Relaxed structures: amorphous Hf73Y27 oxide

A learned potential made each cell by melting and quenching, and DFT then relaxed it at 0 K.

A cell of the glass, with its volume free (Hf26O67Y10), relaxed in r2SCAN+rVV10:
103
Lattice="10.9306 0 0 0 10.9306 0 0 0 10.9306" pbc="T T T"
Hf 5.197 0.47 0.133
O 7.237 4.159 0.094
Hf 3.936 4.042 0.82
Hf 8.871 5.43 0.909
O 4.259 6.179 0.873
Y 7.794 8.749 0.919
O 5.145 2.32 1.037
Hf 10.153 0.567 1.102
O 7.125 6.67 1.147
O 1.231 7.718 1.081
O 6.543 10.504 1.333
O 10.519 4.536 1.543
O 9.709 7.531 1.474
Y 3.308 8.137 1.531
O 0.56 1.973 1.652
O 1.005 10.417 1.827
O 3.923 10.409 1.841
Hf 2.436 0.925 1.906
Hf 6.891 3.052 1.917
O 8.534 1.805 2.074
O 2.749 3.099 2.167
O 5.117 4.355 2.45
O 7.822 4.658 2.61
Hf 0.229 8.702 2.596
O 9.452 10.306 2.615
Y 6.055 6.239 3.111
Y 0.58 3.645 3.23
O 7.301 8.378 3.253
O 4.601 8.011 3.362
O 2.015 8.199 3.38
Y 5.635 10.061 3.419
O 5.95 2.114 3.549
O 2.949 1.342 3.834
Hf 4.039 3.16 3.841
Hf 8.852 0.869 3.869
O 10.553 1.879 4.182
O 9.502 6.001 4.271
O 10.335 8.571 4.401
O 2.496 4.362 4.467
Hf 8.531 7.688 4.641
O 7.155 0.216 4.818
O 5.455 4.362 4.902
Hf 3.086 8.51 5.047
O 4.214 10.184 5.121
O 8.379 2.776 5.189
O 1.539 10.288 5.211
O 7.109 6.27 5.359
Hf 6.385 2.448 5.545
O 10.842 4.116 5.465
O 9.591 0.167 5.707
Hf 8.836 4.816 5.684
O 4.297 2.273 5.766
Hf 2.893 0.669 5.853
O 4.147 7.078 6.043
O 1.381 8.011 6.121
O 1.443 2.197 6.249
Hf 10.861 9.45 6.205
Hf 10.348 2.083 6.28
Hf 1.833 4.178 6.314
O 8.657 8.827 6.28
Hf 5.369 5.588 6.536
Hf 7.652 10.68 6.875
O 6.325 1.223 7.109
O 9.177 6.197 7.127
O 6.517 3.829 7.251
O 3.648 4.465 7.336
O 6.246 9.249 7.255
O 1.355 5.855 7.356
O 9.494 3.706 7.457
O 3.115 9.317 7.62
O 0.527 0.023 7.661
O 9.005 1.282 7.786
O 3.229 1.064 7.888
O 6.122 6.575 8.137
Hf 1.76 7.828 8.074
Y 4.788 2.517 8.207
Y 8.045 7.828 8.204
O 10.648 8.462 8.172
Hf 10.396 5.34 8.472
Hf 4.897 8.572 8.492
O 1.082 3.787 8.581
O 8.322 9.945 8.684
O 3.524 6.992 8.98
Hf 10.005 0.032 9.075
Y 8.005 2.838 9.129
Hf 2.63 5.134 9.132
Hf 2.372 10.861 9.298
O 0.916 6.401 9.618
O 6.167 1.558 9.693
O 4.479 4.252 9.772
O 1.55 9.066 9.796
O 9.163 6.783 9.933
O 4.27 9.998 9.853
O 9.595 4.313 10.029
O 6.343 8.266 10.027
O 0.688 0.765 10.218
Y 5.916 6.065 10.338
O 9.307 1.535 10.414
Hf 10.855 7.94 10.537
Y 0.403 3.13 10.676
O 3.135 1.166 10.857
O 2.142 4.405 10.928
O 9.809 9.752 10.875

A cell of the glass, with its volume free (Hf26O67Y10), relaxed in r2SCAN+rVV10:
103
Lattice="10.98 0 0 0 10.98 0 0 0 10.98" pbc="T T T"
O 1.12 0.713 0.054
O 7.805 2.577 0.077
O 9.354 10.962 0.084
O 4.62 4.482 0.184
O 3.466 10.442 0.175
Hf 3.097 1.483 0.509
O 10.31 2.562 0.6
O 1.777 8.454 0.693
O 10.427 5.328 0.866
O 6.353 10.912 0.875
O 2.196 5.752 1.125
Hf 6.238 1.896 1.235
Hf 8.818 3.932 1.409
O 1.867 2.885 1.604
O 4.71 8.708 1.591
O 6.017 6.288 1.771
Hf 0.283 1.345 1.934
Y 0.44 7.139 1.951
O 4.337 2.096 2.142
Y 8.09 9.966 2.095
Y 3.615 4.356 2.186
O 2.167 0.377 2.275
O 6.896 3.56 2.324
Hf 2.949 9.454 2.321
O 8.514 5.425 2.733
O 10.043 0.008 2.834
O 9.574 8.196 2.84
O 7.263 0.996 2.904
O 9.684 2.844 2.951
Hf 5.384 7.536 3.153
O 3.43 7.706 3.479
O 1.182 8.922 3.456
O 6.267 9.31 3.658
O 4.864 5.175 3.81
O 0.207 5.988 3.84
O 4.005 10.611 3.794
O 0.814 1.75 3.862
Hf 6.883 4.833 3.94
Hf 2.828 1.358 4.06
O 2.719 3.513 4.189
Hf 9.271 6.557 4.186
Hf 5.967 0.303 4.36
Hf 9.067 1.381 4.353
O 6.993 6.905 4.375
Y 0.42 3.794 4.466
Hf 10.409 9.589 4.46
O 8.371 10.251 4.495
O 4.621 1.834 5.067
Y 2.246 7.82 5.332
O 7.368 1.658 5.377
O 8.554 5.115 5.373
Hf 4.187 4.003 5.542
O 9.485 8.045 5.537
O 10.296 0.313 5.611
O 9.802 2.797 5.6
O 6.156 4.166 5.762
O 2.24 0.742 5.921
Y 7.307 8.731 5.926
O 3.308 5.832 5.991
O 0.705 9.331 6.176
O 6.13 10.632 6.31
O 3.734 8.841 6.547
O 0.833 4.002 6.681
O 1.031 6.735 6.784
Hf 0.655 0.23 7.14
Y 4.018 0.063 7.155
O 6.163 7.214 7.25
Y 7.23 5.267 7.29
Hf 7.085 1.369 7.357
Hf 9.992 3.569 7.42
O 3.524 3.668 7.428
Hf 2.11 5.294 7.556
Y 10.48 7.976 7.572
O 8.426 8.882 7.822
O 8.047 3.051 7.883
O 9.378 5.718 7.939
O 5.305 1.799 8.002
Hf 4.486 7.85 8.085
O 10.532 1.684 8.159
O 2.284 0.108 8.501
O 8.064 0.421 8.847
O 3.593 6.016 8.776
O 5.061 9.652 8.819
O 10.899 9.952 8.768
O 6.003 4.732 9.023
O 2.498 8.368 9.136
Hf 4.544 3.326 9.216
O 10.163 3.8 9.51
O 1.111 5.794 9.52
Hf 8.767 9.538 9.667
Hf 9.313 1.724 9.939
Hf 9.736 5.843 9.945
O 2.689 2.896 9.984
O 9.965 7.821 9.962
Hf 1.591 9.99 10.004
O 4.855 7.439 10.308
Hf 2.701 6.846 10.432
O 4.951 1.84 10.604
O 8.013 5.393 10.827
Hf 6.028 5.828 10.817
Hf 5.387 9.512 10.819
Y 1.001 3.933 10.886
O 7.351 8.781 10.864

A cell of the glass, with its volume free (Hf26O64Y8), relaxed in r2SCAN+rVV10:
98
Lattice="10.7538 0 0 0 10.7538 0 0 0 10.7538" pbc="T T T"
O 10.245 8.095 0.052
Y 5.15 3.507 0.528
Hf 3.732 7.194 0.49
O 2.09 8.447 0.461
Hf 7.841 0.836 0.692
O 3.349 1.884 0.691
O 0.893 3.222 0.912
O 5.288 5.772 1.039
O 7.857 6.955 1.287
O 9.252 2.086 1.401
O 6.003 1.444 1.454
O 2.582 5.672 1.475
O 9.324 4.628 1.62
O 4.214 10.05 1.553
Hf 0.576 5.319 1.681
O 0.379 9.908 1.816
O 7.85 10.05 1.982
Y 9.391 8.412 2.201
O 6.896 3.776 2.301
Hf 2.429 9.489 2.31
O 3.95 7.709 2.494
O 4.209 3.555 2.571
Y 2.195 2.672 2.72
Hf 7.586 5.627 2.811
Hf 4.158 5.569 2.928
O 0.053 6.819 2.875
O 2.14 0.618 3.028
Y 5.965 9.338 2.972
Hf 9.335 3.037 3.241
O 0.546 4.081 3.327
Hf 5.923 2.264 3.444
O 7.736 7.706 3.686
O 5.867 5.753 3.936
O 5.136 0.461 4.023
O 7.771 2.028 4.182
O 8.777 4.814 4.171
O 10.404 1.613 4.268
O 2.37 9.196 4.285
O 2.859 5.835 4.382
Hf 1.306 0.383 4.866
Y 0.295 5.699 4.881
O 5.172 8.44 4.929
O 4.979 3.197 4.971
O 10.565 9.748 5.086
O 7.13 10.058 5.062
O 1.988 2.459 5.21
Hf 3.241 7.62 5.31
Y 8.858 0.549 5.618
Hf 7.604 8.128 5.646
O 9.461 7.111 5.736
Hf 5.087 10.299 5.895
Y 5.919 4.966 6.039
O 1.391 7.316 6.004
O 3.122 0.422 6.076
Hf 3.726 2.466 6.382
O 10.314 4.237 6.416
O 7.083 6.594 6.739
Hf 10.662 8.431 6.709
O 4.237 6.527 6.82
O 0.548 0.787 6.875
O 5.387 1.26 6.927
O 3.441 8.977 6.976
O 8.812 9.285 6.982
Hf 0.776 2.87 7.077
O 7.462 3.807 7.127
O 2.317 4.221 7.085
O 6.132 9.218 7.449
Y 8.83 5.505 7.532
O 7.95 0.909 7.632
O 4.876 3.728 7.579
Hf 2.325 10.61 8.036
O 2.582 1.941 8.125
O 10.495 6.847 8.086
Hf 6.66 2.347 8.199
Hf 3.624 5.133 8.316
Hf 4.728 8.052 8.335
O 0.871 9.164 8.547
Hf 7.804 9.852 8.685
O 5.412 6.016 9
O 0.116 3.016 9.053
O 7.814 7.929 9.203
O 3.902 10.033 9.168
O 2.89 6.917 9.261
O 5.213 2.1 9.632
O 8.255 5.101 9.737
Hf 0.802 7.141 9.661
O 1.595 0.531 9.942
O 7.857 2.489 9.991
O 3.275 4.145 10.002
Hf 1.991 2.585 10.109
O 6.557 10.631 10.082
O 9.185 10.604 10.112
Hf 6.949 6.599 10.297
O 0.261 5.413 10.425
O 5.275 8.108 10.36
Hf 9.474 3.625 10.567
Hf 0.252 9.962 10.6
Hf 4.661 0.41 10.679
